Relaxed structures from a DFT study of an NbOI2-type monolayer of NbOBr2

They can include metastable forms, forms that only their symmetry keeps from distorting, and reference structures, such as a clean host or a free molecule. Many lattices were held, and may come from another functional.

A free-standing sheet (4 Br, 2 Nb and 2 O atoms), relaxed in r2SCAN+rVV10 with the lattice free:
8
Lattice="3.8366 0 0 0 7.0049 0 0 0 19" pbc="T T F"
Br 0.049 0 7.394
Br 0.049 3.502 7.716
Nb 0.049 1.5 9.5
O 1.967 1.555 9.5
Nb 0.049 5.505 9.5
O 1.967 5.45 9.5
Br 0.049 3.502 11.284
Br 0.049 0 11.606

A free-standing sheet (4 Br, 2 Nb and 2 O atoms), relaxed in r2SCAN+rVV10 with the lattice free:
8
Lattice="3.8645 0.029 0 0.0519 7.0008 0 0 0 19" pbc="T T F"
Br 0.049 0 7.393
Br 0.075 3.501 7.725
O 1.984 1.548 9.5
Nb 3.813 1.527 9.5
Nb 0.201 5.504 9.5
O 2.031 5.483 9.5
Br 0.075 3.501 11.275
Br 0.049 0 11.607

A free-standing sheet (8 Br, 4 Nb and 4 O atoms), relaxed in r2SCAN+rVV10:
16
Lattice="3.8692 0 0 0 13.9976 0 0 0 19" pbc="T T F"
Br 0.026 0 7.397
Br 0.072 6.999 7.397
Br 0.049 3.499 7.721
Br 0.049 10.498 7.721
O 1.946 1.546 9.5
Nb 3.772 1.5 9.5
Nb 0.196 5.499 9.5
O 2.021 5.453 9.5
Nb 0.196 8.499 9.5
O 2.021 8.544 9.5
O 1.946 12.452 9.5
Nb 3.772 12.498 9.5
Br 0.049 3.499 11.279
Br 0.049 10.498 11.279
Br 0.026 0 11.603
Br 0.072 6.999 11.603

A free-standing sheet (8 Br, 4 Nb and 4 O atoms), relaxed in r2SCAN+rVV10:
16
Lattice="3.8692 0 0 0 13.9976 0 0 0 19" pbc="T T F"
Br 0.018 0 7.397
Br 0.018 6.999 7.397
Br 3.865 3.499 7.722
Br 3.865 10.498 7.722
Nb 0.147 1.5 9.5
O 1.971 1.546 9.5
Nb 0.147 5.499 9.5
O 1.971 5.453 9.5
Nb 0.147 8.499 9.5
O 1.971 8.545 9.5
Nb 0.147 12.497 9.5
O 1.971 12.452 9.5
Br 3.865 3.499 11.278
Br 3.865 10.498 11.278
Br 0.018 0 11.603
Br 0.018 6.999 11.603

A free-standing sheet (4 Br, 2 Nb and 2 O atoms), relaxed in r2SCAN:
8
Lattice="3.8853 0 0 0 7.0329 0 0 0 19" pbc="T T F"
Br 0.049 0 7.397
Br 0.049 3.516 7.723
Nb 0.049 1.506 9.5
O 1.992 1.545 9.5
Nb 0.049 5.527 9.5
O 1.992 5.488 9.5
Br 0.049 3.516 11.277
Br 0.049 0 11.603

A free-standing sheet (4 Br, 2 Nb and 2 O atoms), relaxed in r2SCAN:
8
Lattice="3.8853 0 0 0 7.0329 0 0 0 19" pbc="T T F"
Br 0.016 0 7.432
Br 3.876 3.516 7.761
Nb 0.16 1.506 9.533
O 1.974 1.548 9.533
Nb 0.16 5.527 9.533
O 1.974 5.485 9.532
Br 3.876 3.517 11.305
Br 0.016 0 11.634

A free-standing sheet (4 Br, 2 Nb and 2 O atoms), relaxed in r2SCAN:
8
Lattice="3.8853 0 0 0 7.0329 0 0 0 19" pbc="T T F"
Br 0.049 0 7.395
Br 0.049 3.516 7.731
O 1.989 1.53 9.5
Nb 3.81 1.503 9.5
Nb 0.174 5.53 9.5
O 1.995 5.503 9.5
Br 0.049 3.516 11.269
Br 0.049 0 11.605

A free-standing sheet (4 Br, 2 Nb and 2 O atoms), relaxed in r2SCAN with the lattice free:
8
Lattice="3.8428 0 0 0 7.0415 0 0 0 19" pbc="T T F"
Br 0.049 0 7.396
Br 0.049 3.521 7.721
Nb 0.049 1.506 9.5
O 1.97 1.557 9.5
Nb 0.049 5.535 9.5
O 1.97 5.484 9.5
Br 0.049 3.521 11.279
Br 0.049 0 11.604

A free-standing sheet (4 Br, 2 Nb and 2 O atoms), relaxed in r2SCAN with the lattice free:
8
Lattice="3.8808 0.0319 0 0.0575 7.0351 0 0 0 19" pbc="T T F"
Br 0.049 0 7.395
Br 0.078 3.518 7.731
Nb 3.816 1.535 9.5
O 1.996 1.551 9.5
Nb 0.221 5.533 9.5
O 2.041 5.517 9.5
Br 0.078 3.518 11.269
Br 0.049 0 11.605

A free-standing sheet (4 Br, 2 Nb and 2 O atoms), relaxed in r2SCAN while held at one point of the path of reversal:
8
Lattice="3.8853 0 0 0 7.0329 0 0 0 19" pbc="T T F"
Br 0.049 0 7.428
Br 0.049 3.516 7.764
O 1.99 1.53 9.533
Nb 3.81 1.503 9.533
Nb 0.174 5.53 9.533
O 1.995 5.503 9.533
Br 0.049 3.516 11.302
Br 0.05 0 11.638

A free-standing sheet (8 Br, 4 Nb and 4 O atoms), relaxed in r2SCAN:
16
Lattice="3.8853 0 0 0 14.0659 0 0 0 19" pbc="T T F"
Br 0.026 0 7.399
Br 0.073 7.033 7.399
Br 0.049 3.516 7.727
Br 0.049 10.549 7.727
O 1.956 1.548 9.5
Nb 3.771 1.506 9.5
Nb 0.213 5.527 9.5
O 2.029 5.485 9.5
Nb 0.213 8.539 9.5
O 2.029 8.581 9.5
O 1.956 12.518 9.5
Nb 3.771 12.56 9.5
Br 0.049 3.516 11.273
Br 0.049 10.549 11.273
Br 0.026 0 11.601
Br 0.073 7.033 11.601

A free-standing sheet (8 Br, 4 Nb and 4 O atoms), relaxed in r2SCAN:
16
Lattice="3.8853 0 0 0 14.0659 0 0 0 19" pbc="T T F"
Br 0.015 0 7.399
Br 0.015 7.033 7.399
Br 3.877 3.516 7.728
Br 3.877 10.549 7.728
Nb 0.159 1.506 9.5
O 1.974 1.548 9.5
Nb 0.159 5.527 9.5
O 1.974 5.485 9.5
Nb 0.159 8.539 9.5
O 1.974 8.581 9.5
O 1.974 12.518 9.5
Nb 0.159 12.56 9.5
Br 3.877 3.516 11.272
Br 3.877 10.549 11.272
Br 0.015 0 11.601
Br 0.015 7.033 11.601

A free-standing sheet (4 Br, 2 Nb and 2 O atoms), relaxed in PBEsol with the lattice free:
8
Lattice="3.8361 0 0 0 6.9714 0 0 0 19" pbc="T T F"
Br 0.049 0 7.414
Br 0.049 3.486 7.73
Nb 0.049 1.499 9.5
O 1.967 1.555 9.5
O 1.967 5.416 9.5
Nb 0.049 5.472 9.5
Br 0.049 3.486 11.27
Br 0.049 0 11.586

A free-standing sheet (4 Br, 2 Nb and 2 O atoms), relaxed in PBEsol with the lattice free:
8
Lattice="3.8588 0.0242 0 0.043 6.9686 0 0 0 19" pbc="T T F"
Br 0.049 0 7.413
Br 0.071 3.485 7.738
O 1.975 1.547 9.5
Nb 3.815 1.522 9.5
O 2.025 5.446 9.5
Nb 0.185 5.472 9.5
Br 0.071 3.485 11.262
Br 0.049 0 11.587

A free-standing sheet (8 Br, 4 Nb and 4 O atoms), relaxed in PBEsol:
16
Lattice="3.8636 0 0 0 13.9311 0 0 0 19" pbc="T T F"
Br 0.029 0 7.416
Br 0.069 6.966 7.416
Br 0.049 3.483 7.735
Br 0.049 10.448 7.735
O 1.943 1.545 9.5
Nb 3.777 1.499 9.5
O 2.019 5.42 9.5
Nb 0.185 5.467 9.5
Nb 0.185 8.465 9.5
O 2.019 8.511 9.5
O 1.943 12.386 9.5
Nb 3.777 12.432 9.5
Br 0.049 3.483 11.265
Br 0.049 10.448 11.265
Br 0.029 0 11.584
Br 0.069 6.966 11.584

A free-standing sheet (8 Br, 4 Nb and 4 O atoms), relaxed in PBEsol:
16
Lattice="3.8636 0 0 0 13.9311 0 0 0 19" pbc="T T F"
Br 0.02 0 7.417
Br 0.02 6.966 7.417
Br 3.86 3.483 7.736
Br 3.86 10.448 7.736
Nb 0.14 1.499 9.5
O 1.972 1.546 9.5
O 1.972 5.419 9.5
Nb 0.14 5.466 9.5
Nb 0.14 8.465 9.5
O 1.972 8.512 9.5
Nb 0.14 12.432 9.5
O 1.972 12.385 9.5
Br 3.86 3.483 11.264
Br 3.86 10.448 11.264
Br 0.02 0 11.583
Br 0.02 6.966 11.583

A free-standing sheet (8 Br, 4 Nb and 4 O atoms), loosely relaxed in r2SCAN+rVV10:
16
Lattice="3.8692 0 0 0 13.9976 0 0 0 19" pbc="T T F"
Br 0.037 6.995 7.398
Br 0.059 13.993 7.395
Br 0.031 3.495 7.725
Br 0.087 10.495 7.725
Nb 0.157 1.494 9.502
O 1.987 1.529 9.502
O 1.946 5.455 9.502
Nb 3.772 5.495 9.502
O 1.965 8.544 9.501
Nb 3.788 8.494 9.502
O 1.997 12.461 9.502
Nb 3.827 12.494 9.502
Br 0.031 3.495 11.279
Br 0.087 10.494 11.278
Br 0.037 6.995 11.605
Br 0.059 13.993 11.608

A free-standing sheet (4 Br, 2 Nb and 2 O atoms), loosely relaxed in r2SCAN+rVV10:
8
Lattice="3.8692 0 0 0 6.9988 0 0 0 19" pbc="T T F"
Br 0.201 6.996 7.395
Br 0.201 3.497 7.726
Nb 0.31 1.494 9.502
O 2.142 1.529 9.501
Nb 0.095 5.497 9.501
O 2.131 5.466 9.502
Br 0.201 3.496 11.277
Br 0.202 6.996 11.608
